Relaxed crystal structures

CuMnCl3 (C2/m), relaxed in r2SCAN+U+rVV10:
{"group": "C2/m", "cell": {"a": 6.419, "b": 11.14, "c": 6.245, "beta": 110.78}, "sites": [["Mn", "4g", 0, 0.1675, 0], ["Cu", "4i", 0.0795, 0.5, 0.228], ["Cl", "4i", 0.2359, 0, 0.2512], ["Cl", "8j", 0.2595, 0.3254, 0.2446]]}

CsBiMnCl6 (P312), relaxed in r2SCAN+U+rVV10:
{"group": "P312", "cell": {"a": 6.84, "c": 7.598}, "sites": [["Cs", "1a", 0, 0, 0], ["Bi", "1d", "1/3", "2/3", 0.5], ["Mn", "1f", "2/3", "1/3", 0.5], ["Cl", "6l", 0.3822, 0.0188, 0.3017]]}

TlMn2Cl6 (P-31m), relaxed in r2SCAN+U+rVV10:
{"group": "P-31m", "cell": {"a": 6.472, "c": 6.149}, "sites": [["Tl", "1a", 0, 0, 0], ["Mn", "2d", "1/3", "2/3", 0.5], ["Cl", "6k", 0.3622, 0, 0.2688]]}

TlMn2Cl6 (P-31m), relaxed in r2SCAN+U+rVV10:
{"group": "P-31m", "cell": {"a": 6.477, "c": 12.716}, "sites": [["Tl", "1a", 0, 0, 0], ["Tl", "1b", 0, 0, 0.5], ["Mn", "4h", "1/3", "2/3", 0.2361], ["Cl", "6k", 0.3418, 0, 0.1151], ["Cl", "6k", 0.635, 0, 0.338]]}

CsTlMnCl4 (P21/m), relaxed in r2SCAN+U+rVV10:
{"group": "P2_1/m", "cell": {"a": 6.428, "b": 7.179, "c": 10.125, "beta": 113.59}, "sites": [["Cs", "2e", 0.1493, 0.25, 0.4047], ["Tl", "2e", 0.3248, 0.25, 0.984], ["Mn", "2e", 0.6788, 0.25, 0.788], ["Cl", "2e", 0.8804, 0.25, 0.0423], ["Cl", "2e", 0.9081, 0.25, 0.6586], ["Cl", "4f", 0.556, 0.4858, 0.2715]]}

CsTlMnCl4 (P4/nmm), relaxed in r2SCAN+U+rVV10:
{"group": "P4/nmm", "origin": 2, "cell": {"a": 5.035, "c": 16.268}, "sites": [["Cs", "2c", 0.25, 0.25, 0.8905], ["Tl", "2c", 0.25, 0.25, 0.6038], ["Mn", "2c", 0.25, 0.25, 0.2599], ["Cl", "2c", 0.25, 0.25, 0.1033], ["Cl", "2c", 0.25, 0.25, 0.4136], ["Cl", "4f", 0.75, 0.25, 0.2606]]}

CsTlMnCl4 (P4/nmm), relaxed in r2SCAN+U:
{"group": "P4/nmm", "origin": 2, "cell": {"a": 5.089, "c": 16.41}, "sites": [["Cs", "2c", 0.25, 0.25, 0.8898], ["Tl", "2c", 0.25, 0.25, 0.6042], ["Mn", "2c", 0.25, 0.25, 0.2604], ["Cl", "2c", 0.25, 0.25, 0.105], ["Cl", "2c", 0.25, 0.25, 0.4126], ["Cl", "4f", 0.75, 0.25, 0.261]]}

Na3Mn2Cl8 (C2/m), relaxed in r2SCAN+U+rVV10:
{"group": "C2/m", "cell": {"a": 13.132, "b": 7.536, "c": 6.343, "beta": 107.05}, "sites": [["Na", "2a", 0, 0, 0], ["Na", "4h", 0, 0.2592, 0.5], ["Mn", "4i", 0.2506, 0, 0.502], ["Cl", "4i", 0.1332, 0, 0.7271], ["Cl", "4i", 0.3607, 0, 0.2712], ["Cl", "8j", 0.1413, 0.2467, 0.263]]}

Na3Mn2Cl8 (P-1), relaxed in r2SCAN+U+rVV10:
{"group": "P-1", "cell": {"a": 6.877, "b": 11.483, "c": 7.534, "alpha": 90.67, "beta": 90.96, "gamma": 88.86}, "sites": [["Mn", "1a", 0, 0, 0], ["Mn", "1b", 0, 0, 0.5], ["Mn", "1e", 0.5, 0.5, 0], ["Mn", "1h", 0.5, 0.5, 0.5], ["Na", "2i", 0.0965, 0.3165, 0.2441], ["Na", "2i", 0.0928, 0.3159, 0.746], ["Na", "2i", 0.583, 0.1813, 0.2441], ["Cl", "2i", 0.2297, 0.0512, 0.2304], ["Cl", "2i", 0.7714, 0.952, 0.2752], ["Cl", "2i", 0.877, 0.1901, -0.0043], ["Cl", "2i", 0.8798, 0.1885, 0.5], ["Cl", "2i", 0.7445, 0.4523, 0.7511], ["Cl", "2i", 0.2563, 0.5533, 0.7463], ["Cl", "2i", 0.3806, 0.3029, 0.4977], ["Cl", "2i", 0.379, 0.3024, -0.0076]]}
